Relaxed structures from a DFT study of the aqueous cleavage of the Si-O bond of Si(CH3)-O at a corner of the cage Si4O6, whose other corners bear H (a cluster model of a low-k organosilicate) by OH⁻; 3 further explicit waters

They can include metastable forms and fragments. Learned potentials proposed many of the starting structures.

The reactants' complex (1 C, 13 H, 10 O and 4 Si atoms, charge -1, singlet), relaxed in B3LYP-D4 in a continuum of water:
28
pbc="F F F"
C 1.44 2.155 1.337
Si 1.411 0.466 0.674
O 0.258 -0.528 1.365
Si 0.116 -2.092 0.84
O 1.634 -2.736 1
Si 2.9 -1.949 0.269
O 2.455 -1.838 -1.328
Si 1.008 -1.116 -1.688
O -0.12 -1.961 -0.802
O 1.077 0.371 -0.961
O 2.824 -0.398 0.84
O -2.918 -1.168 -1.548
O -2.859 1.237 -0.506
O -0.901 2.414 -1.79
O -2.235 0.926 2.02
H 2.212 2.752 0.827
H 0.461 2.633 1.181
H 1.658 2.137 2.416
H -0.924 -2.851 1.516
H 4.188 -2.595 0.474
H 0.709 -1.066 -3.11
H -2.04 -1.528 -1.344
H -3.707 1.69 -0.624
H -2.91 -0.234 -1.149
H -1.676 1.98 -1.299
H -0.156 1.813 -1.627
H -1.406 0.423 1.969
H -2.499 1.061 1.048

The products' complex (1 C, 13 H, 10 O and 4 Si atoms, charge -1, singlet), relaxed in B3LYP-D4 in a continuum of water:
28
pbc="F F F"
C 2.193 2.881 0.072
Si 0.953 1.536 -0.058
O 1.702 0.054 0.046
Si 1.726 -1.214 -0.997
O 1.49 -0.535 -2.495
Si 0.092 0.343 -2.667
O -1.121 -0.681 -2.279
Si -1.171 -1.988 -1.224
O 0.427 -2.17 -0.738
O -2.148 -1.744 -0.008
O 0.195 1.533 -1.538
O -2.577 0.723 0.734
O -0.17 1.668 1.116
O -1.328 -2.28 2.451
O 0.171 -0.113 3.339
H 2.975 2.759 -0.694
H 2.673 2.868 1.063
H 1.716 3.864 -0.067
H 2.98 -1.956 -0.912
H -0.061 0.896 -4.01
H -1.492 -3.173 -2.042
H -3.023 1.177 0.005
H -1.105 1.322 0.95
H -2.444 -0.23 0.417
H -0.784 -3.08 2.404
H -1.624 -2.111 1.506
H 0.103 0.539 2.613
H -0.348 -0.887 3.016

An intermediate (1 C, 13 H, 10 O and 4 Si atoms, charge -1, singlet), relaxed in B3LYP-D4 in a continuum of water:
28
pbc="F F F"
C 0.588 0.765 -2.087
Si -0.284 0.761 -0.433
O -1.822 1.461 -0.236
Si -3.012 0.846 0.697
O -2.285 0.398 2.127
Si -1.046 -0.711 2.051
O -1.702 -2.023 1.282
Si -2.275 -1.688 -0.257
O -3.5 -0.578 0.007
O -1.091 -0.917 -1.025
O 0.076 -0.06 1.054
O 1.183 -2.621 -1.11
O 0.62 2.169 0.099
O 2.715 -0.975 0.693
O 3.293 1.652 -0.15
H -0.12 0.534 -2.895
H 1.082 1.724 -2.297
H 1.356 -0.025 -2.1
H -4.122 1.77 0.91
H -0.521 -1.045 3.371
H -2.798 -2.898 -0.892
H 1.819 -2.116 -0.563
H 0.456 2.405 1.023
H 0.384 -2.049 -1.125
H 3.072 -0.12 0.36
H 1.821 -0.722 1.002
H 2.342 1.917 -0.04
H 3.773 2.145 0.533
